Relaxed structures from a DFT study of Ga on Ge's site at the perfect screw dislocation in Ge (Fd-3m)

They can include metastable forms and reference structures, such as a clean host or a free molecule. Learned potentials proposed many of the starting structures, and made any amorphous part.

The defect in the dipole's cell (GaGe575, charge +1), relaxed in r2SCAN:
576
Lattice="21.2816 -19.7002 2.0054 20.7081 19.7002 -2.014 0 0 16.0607" pbc="T T T"
Ge 30.177 10.249 -1.006
Ge 27.841 9.475 -0.779
Ge 13.865 6.902 -0.663
Ge 13.87 9.362 -0.729
Ge 25.528 6.192 -0.567
Ge 16.187 10.204 -0.59
Ge 23.177 10.284 -0.575
Ge 16.186 12.667 -0.555
Ge 25.488 13.589 -0.614
Ge 18.554 6.139 -0.494
Ge 20.869 6.98 -0.484
Ge 20.858 9.443 -0.531
Ge 23.167 12.748 -0.523
Ge 18.5 13.507 -0.481
Ge 18.586 3.678 -0.344
Ge 18.478 15.969 -0.341
Ge 20.782 16.823 -0.321
Ge 20.718 19.28 -0.06
Ge 14.188 -0.474 0.047
Ge 16.447 0.378 -0.034
Ge 40.809 0.404 -0.005
Ge 5.837 0.473 0.08
Ge 30.051 0.562 0.275
Ge 25.752 -3.668 0.411
Ge 14.114 -2.94 0.375
Ge 5.713 2.922 0.37
Ge 36.063 3.606 0.399
Ge 33.748 2.77 0.501
Ge 28.068 -2.824 0.558
Ge 8.045 3.673 0.627
Ge 11.826 -6.298 0.747
Ge 11.834 -3.877 0.667
Ge 8.044 6.152 0.73
Ge 30.463 -6.97 0.868
Ge 31.36 6.97 0.857
Ge 10.359 9.42 1.007
Ge 31.356 9.428 0.955
Ge 9.471 -6.99 1.081
Ge 10.358 6.953 1.088
Ge 32.777 -6.169 1.225
Ge 29.007 6.27 1.211
Ge 12.695 10.192 1.233
Ge 32.776 -3.689 1.326
Ge 28.982 3.847 1.285
Ge 26.68 10.287 1.279
Ge 26.675 12.756 1.342
Ge 7.064 -2.774 1.435
Ge 12.75 2.799 1.401
Ge 15.049 6.106 1.393
Ge 17.361 9.401 1.434
Ge 24.352 9.471 1.415
Ge 15.012 13.48 1.441
Ge 15.069 3.642 1.548
Ge 22.044 6.168 1.531
Ge 17.369 6.939 1.487
Ge 24.361 7.008 1.451
Ge 19.678 10.242 1.475
Ge 19.669 12.703 1.521
Ge 21.982 13.545 1.509
Ge 4.75 -3.641 1.557
Ge 35.11 -2.94 1.584
Ge 26.707 2.92 1.593
Ge 10.752 -0.567 1.675
Ge 19.762 2.858 1.699
Ge 22.069 3.705 1.675
Ge 21.951 16.005 1.657
Ge 34.983 -0.49 1.871
Ge 26.637 0.454 1.915
Ge 17.541 -0.452 2.035
Ge 24.38 -0.398 1.996
Ge 2.291 0.44 1.981
Ge 12.969 0.37 1.963
Ge 19.843 0.401 1.983
Ge 37.3 0.374 1.979
Ge 6.973 -0.339 2.111
Ge 20.039 -16.839 2.271
Ge 22.343 -15.984 2.291
Ge 22.239 -3.698 2.304
Ge 17.596 -2.912 2.28
Ge 24.545 -2.845 2.349
Ge 22.321 -13.524 2.433
Ge 19.957 -7 2.442
Ge 15.287 -3.755 2.384
Ge 37.264 2.824 2.354
Ge 4.543 3.742 2.383
Ge 17.648 -12.771 2.474
Ge 24.635 -12.684 2.509
Ge 17.648 -10.306 2.53
Ge 24.635 -10.223 2.544
Ge 19.965 -9.463 2.486
Ge 15.301 -6.215 2.526
Ge 22.271 -6.157 2.451
Ge 15.33 -13.619 2.56
Ge 26.957 -6.922 2.62
Ge 10.624 -2.893 2.613
Ge 32.557 3.623 2.643
Ge 12.985 -9.502 2.733
Ge 26.951 -9.379 2.685
Ge 12.988 -7.05 2.742
Ge 29.312 -3.655 2.692
Ge 29.295 -6.127 2.814
Ge 9.199 3.009 2.761
Ge 32.54 6.097 2.792
Ge 30.1 0.592 2.918
Ge 9.101 0.6 3.045
Ge 30.176 10.267 3.015
Ge 33.981 -7.054 3.231
Ge 8.3 -6.131 3.16
Ge 30.2 3.002 3.208
Ge 11.547 6.115 3.166
Ge 8.313 -3.656 3.28
Ge 11.55 3.643 3.313
Ge 27.852 7.015 3.279
Ge 13.863 9.398 3.293
Ge 27.846 9.476 3.268
Ge 31.624 -2.892 3.356
Ge 13.87 6.931 3.359
Ge 16.188 10.211 3.426
Ge 23.173 10.275 3.438
Ge 25.484 13.577 3.389
Ge 18.546 6.131 3.519
Ge 25.527 6.199 3.457
Ge 20.863 6.973 3.527
Ge 20.854 9.436 3.481
Ge 16.181 12.671 3.46
Ge 23.165 12.738 3.489
Ge 18.495 13.515 3.535
Ge 36.283 -3.761 3.587
Ge 3.545 -2.836 3.624
Ge 16.262 2.818 3.615
Ge 25.54 3.739 3.591
Ge 38.588 -2.913 3.687
Ge 23.236 2.893 3.708
Ge 18.574 3.667 3.667
Ge 18.472 15.977 3.678
Ge 20.776 16.827 3.698
Ge 38.536 -0.453 3.932
Ge 27.977 -0.343 3.865
Ge 3.38 -0.391 3.98
Ge 21.007 -0.421 4.021
Ge 16.308 0.369 3.99
Ge 23.29 0.437 3.991
Ge 33.967 0.371 4.006
Ge 40.836 0.402 3.983
Ge 20.697 19.282 3.983
Ge 13.987 -0.489 4.098
Ge 5.637 0.461 4.061
Ge 23.521 -16.806 4.273
Ge 18.865 -16.03 4.316
Ge 18.766 -3.731 4.304
Ge 21.072 -2.878 4.281
Ge 31.752 -0.567 4.296
Ge 18.791 -6.192 4.443
Ge 25.748 -3.641 4.422
Ge 14.111 -2.939 4.389
Ge 5.712 2.924 4.387
Ge 36.064 3.639 4.421
Ge 18.834 -13.567 4.461
Ge 25.808 -13.501 4.519
Ge 21.149 -12.721 4.45
Ge 21.143 -10.258 4.496
Ge 23.462 -9.416 4.537
Ge 16.476 -7.031 4.52
Ge 23.456 -6.953 4.484
Ge 28.063 -2.778 4.541
Ge 14.162 -12.798 4.617
Ge 16.478 -9.494 4.553
Ge 25.776 -6.109 4.582
Ge 11.777 -3.689 4.644
Ge 33.743 2.799 4.57
Ge 28.128 -12.685 4.694
Ge 14.163 -10.339 4.691
Ge 28.129 -10.228 4.708
Ge 11.781 -6.17 4.749
Ge 7.99 3.861 4.682
Ge 8 6.281 4.761
Ge 30.467 -6.987 4.89
Ge 31.362 6.943 4.873
Ge 30.458 -9.447 4.963
Ge 10.364 9.429 5.024
Ge 31.355 9.411 4.958
Ge 9.464 -6.967 5.11
Ge 10.354 6.968 5.098
Ge 32.821 -6.298 5.225
Ge 29.045 6.145 5.239
Ge 32.832 -3.878 5.303
Ge 29.053 3.664 5.342
Ge 12.692 10.21 5.278
Ge 26.661 10.313 5.294
Ge 7.074 -2.816 5.416
Ge 12.76 2.76 5.448
Ge 15.047 6.091 5.406
Ge 17.362 9.399 5.448
Ge 24.345 9.471 5.432
Ge 26.657 12.77 5.362
Ge 22.035 6.172 5.546
Ge 17.367 6.934 5.503
Ge 24.351 7.009 5.468
Ge 19.68 10.24 5.489
Ge 19.673 12.704 5.532
Ge 15.015 13.482 5.463
Ge 21.989 13.55 5.521
Ge 4.755 -3.661 5.558
Ge 35.111 -2.941 5.595
Ge 26.717 2.92 5.602
Ge 15.076 3.621 5.567
Ge 9.068 0.551 5.688
Ge 19.752 2.859 5.711
Ge 22.059 3.711 5.688
Ge 21.961 16.012 5.668
Ge 35.184 -0.476 5.922
Ge 26.84 0.47 5.894
Ge 17.536 -0.456 6.001
Ge 6.853 -0.388 5.975
Ge 24.519 -0.388 6.003
Ge 2.288 0.438 6.049
Ge 19.82 0.401 5.971
Ge 37.441 0.374 5.999
Ge 12.85 0.324 6.127
Ge 20.052 -16.843 6.285
Ge 22.355 -15.993 6.304
Ge 22.252 -3.687 6.323
Ge 17.587 -2.913 6.286
Ge 22.328 -13.532 6.446
Ge 15.281 -3.761 6.402
Ge 24.564 -2.836 6.375
Ge 37.277 2.819 6.359
Ge 4.543 3.743 6.396
Ge 17.656 -12.76 6.493
Ge 24.642 -12.689 6.524
Ge 17.652 -10.297 6.547
Ge 19.969 -9.455 6.504
Ge 19.963 -6.993 6.461
Ge 15.3 -6.222 6.532
Ge 22.279 -6.149 6.469
Ge 15.337 -13.599 6.594
Ge 24.635 -10.23 6.559
Ge 26.953 -6.949 6.628
Ge 9.198 2.876 6.628
Ge 12.979 -9.503 6.718
Ge 26.96 -9.415 6.693
Ge 12.978 -7.041 6.705
Ge 29.273 -3.661 6.675
Ge 32.514 3.632 6.703
Ge 29.276 -6.132 6.821
Ge 10.625 -3.021 6.776
Ge 32.523 6.108 6.828
Ge 31.723 -0.615 6.94
Ge 30.176 10.247 7.024
Ge 10.721 -0.611 7.061
Ge 8.278 -6.126 7.187
Ge 31.625 -3.025 7.225
Ge 11.527 6.109 7.174
Ge 27.842 7.025 7.247
Ge 33.975 -7.032 7.298
Ge 8.273 -3.656 7.33
Ge 11.509 3.635 7.296
Ge 13.87 9.362 7.301
Ge 27.839 9.477 7.251
Ge 30.203 2.875 7.378
Ge 13.865 6.902 7.367
Ge 16.187 10.204 7.44
Ge 25.488 13.59 7.417
Ge 18.553 6.139 7.536
Ge 25.527 6.193 7.463
Ge 20.868 6.981 7.546
Ge 20.857 9.444 7.499
Ge 23.175 10.285 7.455
Ge 16.186 12.667 7.475
Ge 23.167 12.749 7.508
Ge 18.5 13.507 7.549
Ge 36.28 -3.76 7.599
Ge 3.566 -2.84 7.63
Ge 16.278 2.826 7.641
Ge 25.544 3.734 7.609
Ge 38.583 -2.91 7.711
Ge 23.233 2.893 7.711
Ge 18.584 3.678 7.686
Ge 18.477 15.969 7.69
Ge 20.782 16.823 7.709
Ge 33.853 0.322 7.874
Ge 38.532 -0.455 8.001
Ge 3.519 -0.391 8.002
Ge 20.985 -0.42 8.009
Ge 27.859 -0.388 8.029
Ge 16.445 0.378 7.997
Ge 23.288 0.434 7.957
Ge 40.812 0.404 8.025
Ge 20.718 19.28 7.971
Ge 14.187 -0.474 8.078
Ge 5.837 0.474 8.11
Ge 23.52 -16.804 8.3
Ge 18.871 -16.024 8.323
Ge 18.759 -3.725 8.315
Ge 21.065 -2.876 8.292
Ge 30.076 0.551 8.319
Ge 25.757 -3.661 8.441
Ge 14.114 -2.94 8.405
Ge 5.714 2.923 8.401
Ge 36.071 3.616 8.425
Ge 18.841 -13.564 8.475
Ge 25.81 -13.499 8.543
Ge 21.154 -12.721 8.461
Ge 21.146 -10.26 8.509
Ge 16.467 -7.03 8.537
Ge 23.456 -6.958 8.5
Ge 18.783 -6.188 8.457
Ge 14.149 -12.782 8.643
Ge 16.473 -9.494 8.571
Ge 23.462 -9.419 8.55
Ge 25.775 -6.124 8.594
Ge 28.076 -2.816 8.588
Ge 33.755 2.757 8.553
Ge 14.146 -10.312 8.707
Ge 11.833 -3.877 8.697
Ge 8.046 3.673 8.658
Ge 28.123 -12.663 8.76
Ge 28.127 -10.21 8.754
Ge 11.826 -6.298 8.777
Ge 8.044 6.152 8.761
Ge 30.463 -6.97 8.899
Ge 31.358 6.962 8.912
Ge 30.463 -9.437 8.98
Ge 10.359 9.42 9.038
Ge 31.359 9.426 8.982
Ge 9.471 -6.99 9.112
Ge 10.359 6.953 9.118
Ge 29.001 6.275 9.244
Ge 32.778 -6.169 9.256
Ge 29.001 3.855 9.331
Ge 12.695 10.192 9.263
Ge 26.68 10.287 9.311
Ge 32.777 -3.689 9.36
Ge 12.749 2.799 9.432
Ge 15.049 6.107 9.424
Ge 24.351 9.472 9.445
Ge 26.674 12.757 9.372
Ge 7.063 -2.771 9.464
Ge 17.369 6.94 9.517
Ge 24.36 7.01 9.482
Ge 17.361 9.402 9.465
Ge 19.678 10.242 9.506
Ge 15.012 13.482 9.47
Ge 21.981 13.546 9.539
Ge 4.749 -3.64 9.588
Ge 35.111 -2.941 9.609
Ge 26.718 2.921 9.62
Ge 15.068 3.643 9.579
Ge 22.043 6.169 9.561
Ge 19.668 12.704 9.552
Ge 10.752 -0.567 9.705
Ge 19.76 2.858 9.728
Ge 22.067 3.706 9.704
Ge 21.95 16.005 9.688
Ge 34.988 -0.495 9.905
Ge 26.644 0.456 9.947
Ge 24.384 -0.396 10.025
Ge 2.291 0.44 10.011
Ge 12.969 0.37 9.993
Ge 19.843 0.401 10.012
Ge 37.304 0.374 10.007
Ge 17.54 -0.452 10.065
Ge 6.972 -0.337 10.141
Ge 20.045 -16.839 10.301
Ge 22.347 -15.984 10.32
Ge 22.241 -3.696 10.334
Ge 17.596 -2.912 10.31
Ge 15.287 -3.755 10.414
Ge 24.548 -2.843 10.38
Ge 37.264 2.824 10.385
Ge 4.543 3.743 10.414
Ge 22.322 -13.524 10.464
Ge 17.654 -12.77 10.506
Ge 24.636 -12.683 10.539
Ge 19.966 -9.463 10.516
Ge 19.958 -7 10.472
Ge 22.272 -6.156 10.482
Ge 15.334 -13.612 10.602
Ge 17.649 -10.305 10.562
Ge 24.636 -10.222 10.575
Ge 15.301 -6.216 10.556
Ge 10.623 -2.893 10.643
Ge 26.952 -9.378 10.715
Ge 26.959 -6.92 10.65
Ge 29.316 -3.651 10.724
Ge 32.574 3.621 10.697
Ge 12.986 -9.502 10.767
Ge 12.988 -7.049 10.772
Ge 29.296 -6.124 10.844
Ge 9.199 3.009 10.792
Ge 32.545 6.096 10.843
Ge 30.109 0.599 10.965
Ge 30.176 10.271 11.043
Ge 9.101 0.6 11.076
Ge 8.298 -6.128 11.188
Ge 11.547 6.115 11.197
Ge 33.98 -7.053 11.262
Ge 8.312 -3.654 11.309
Ge 30.211 3.009 11.258
Ge 11.55 3.643 11.344
Ge 27.854 7.014 11.319
Ge 13.863 9.398 11.324
Ge 27.847 9.476 11.298
Ge 31.626 -2.887 11.389
Ge 13.87 6.931 11.39
Ge 25.484 13.577 11.419
Ge 18.546 6.131 11.548
Ge 25.528 6.2 11.486
Ge 20.854 9.436 11.511
Ge 16.188 10.212 11.456
Ge 23.173 10.276 11.468
Ge 16.18 12.674 11.491
Ge 23.165 12.738 11.52
Ge 36.28 -3.758 11.618
Ge 16.261 2.819 11.645
Ge 25.544 3.74 11.62
Ge 20.863 6.973 11.557
Ge 18.494 13.515 11.566
Ge 38.587 -2.912 11.717
Ge 3.545 -2.835 11.654
Ge 23.238 2.894 11.733
Ge 18.574 3.668 11.697
Ge 18.47 15.978 11.709
Ge 20.775 16.827 11.729
Ge 27.981 -0.34 11.9
Ge 38.534 -0.452 11.964
Ge 3.379 -0.391 12.011
Ge 16.308 0.37 12.02
Ge 23.292 0.438 12.021
Ge 33.979 0.382 12.025
Ge 40.833 0.402 12.013
Ge 20.694 19.283 12.014
Ge 13.987 -0.488 12.128
Ge 21.009 -0.42 12.05
Ge 5.636 0.461 12.092
Ge 23.521 -16.806 12.304
Ge 18.864 -16.03 12.339
Ge 18.767 -3.73 12.334
Ge 21.074 -2.877 12.311
Ge 31.767 -0.564 12.333
Ge 14.111 -2.939 12.419
Ge 5.71 2.925 12.418
Ge 36.051 3.627 12.438
Ge 18.833 -13.568 12.495
Ge 25.808 -13.5 12.55
Ge 21.148 -12.721 12.481
Ge 21.144 -10.258 12.526
Ge 23.457 -6.952 12.515
Ge 18.792 -6.191 12.473
Ge 25.75 -3.64 12.453
Ge 16.479 -9.494 12.586
Ge 23.462 -9.416 12.567
Ge 16.477 -7.03 12.551
Ge 25.776 -6.108 12.612
Ge 28.065 -2.777 12.572
Ge 33.742 2.784 12.634
Ge 14.164 -12.795 12.659
Ge 28.128 -12.684 12.724
Ge 14.164 -10.337 12.726
Ge 28.129 -10.228 12.738
Ge 11.777 -3.688 12.673
Ge 7.989 3.861 12.713
Ge 11.782 -6.169 12.779
Ge 8 6.281 12.792
Ge 30.467 -6.986 12.92
Ge 31.368 6.96 12.923
Ge 30.458 -9.446 12.993
Ge 31.353 9.421 12.983
Ge 9.464 -6.964 13.135
Ge 10.354 6.968 13.128
Ge 10.363 9.429 13.054
Ge 32.821 -6.297 13.256
Ge 32.832 -3.876 13.335
Ge 29.053 6.139 13.273
Ge 12.692 10.21 13.308
Ge 26.662 10.312 13.324
Ge 7.074 -2.815 13.446
Ge 29.06 3.657 13.405
Ge 15.048 6.091 13.436
Ge 26.657 12.769 13.391
Ge 12.761 2.76 13.479
Ge 17.368 6.934 13.533
Ge 24.352 7.008 13.499
Ge 17.362 9.399 13.479
Ge 24.346 9.47 13.462
Ge 19.681 10.24 13.519
Ge 15.014 13.483 13.494
Ge 4.755 -3.661 13.588
Ge 35.11 -2.939 13.627
Ge 26.719 2.922 13.63
Ge 15.078 3.621 13.598
Ge 22.036 6.172 13.575
Ge 19.673 12.704 13.563
Ge 21.989 13.549 13.551
Ge 9.068 0.551 13.718
Ge 19.754 2.86 13.739
Ge 22.061 3.711 13.716
Ge 21.961 16.012 13.698
Ge 26.84 0.472 13.929
Ge 17.537 -0.455 14.03
Ge 35.178 -0.475 13.952
Ge 6.853 -0.388 14.006
Ge 24.52 -0.388 14.032
Ge 19.821 0.402 14
Ge 37.436 0.376 14.03
Ge 2.286 0.437 14.08
Ge 12.85 0.324 14.158
Ge 20.046 -16.842 14.313
Ge 22.351 -15.994 14.333
Ge 17.588 -2.912 14.316
Ge 15.282 -3.759 14.432
Ge 22.252 -3.687 14.353
Ge 24.564 -2.836 14.405
Ge 37.269 2.823 14.384
Ge 4.54 3.742 14.427
Ge 22.327 -13.533 14.477
Ge 17.65 -12.763 14.525
Ge 19.969 -9.456 14.534
Ge 19.963 -6.993 14.491
Ge 22.279 -6.149 14.499
Ge 15.334 -13.608 14.635
Ge 24.641 -12.69 14.554
Ge 17.652 -10.299 14.579
Ge 24.634 -10.231 14.589
Ge 15.301 -6.22 14.562
Ge 26.959 -9.416 14.723
Ge 12.979 -7.038 14.736
Ge 26.952 -6.95 14.658
Ge 29.273 -3.661 14.708
Ge 9.198 2.876 14.659
Ga 32.51 3.635 14.716
Ge 12.979 -9.5 14.752
Ge 10.626 -3.022 14.806
Ge 29.275 -6.132 14.851
Ge 32.521 6.085 14.857
Ge 31.721 -0.607 14.979
Ge 10.721 -0.611 15.092
Ge 8.279 -6.127 15.216
Ge 11.527 6.109 15.204
Ge 33.975 -7.032 15.328
Ge 31.623 -3.018 15.255
Ge 11.509 3.635 15.326
Ge 27.844 7.023 15.277
Ge 8.274 -3.657 15.359
Ge 30.236 2.889 15.44
Ge 36.278 -3.759 15.631
Ge 25.542 3.733 15.637
Ge 38.581 -2.909 15.743
Ge 3.566 -2.84 15.66
Ge 16.28 2.826 15.671
Ge 23.232 2.893 15.741
Ge 33.854 0.335 15.907
Ge 38.528 -0.454 16.03
Ge 3.519 -0.391 16.032
Ge 20.985 -0.419 16.039
Ge 23.288 0.434 15.987
Ge 27.852 -0.4 16.062
Ge 23.515 -16.804 16.33
Ge 18.76 -3.723 16.346
Ge 21.066 -2.875 16.322
Ge 18.865 -16.025 16.353
Ge 18.839 -13.566 16.506
Ge 21.151 -12.722 16.491
Ge 21.144 -10.262 16.54
Ge 23.453 -6.962 16.531
Ge 18.785 -6.185 16.487
Ge 25.809 -13.499 16.574
Ge 16.476 -9.487 16.6
Ge 23.46 -9.422 16.581
Ge 16.47 -7.026 16.567
Ge 25.772 -6.129 16.624
Ge 14.129 -12.774 16.673
Ge 14.154 -10.309 16.738
Ge 28.122 -12.663 16.791
Ge 28.126 -10.21 16.784
Ge 30.462 -9.437 17.01
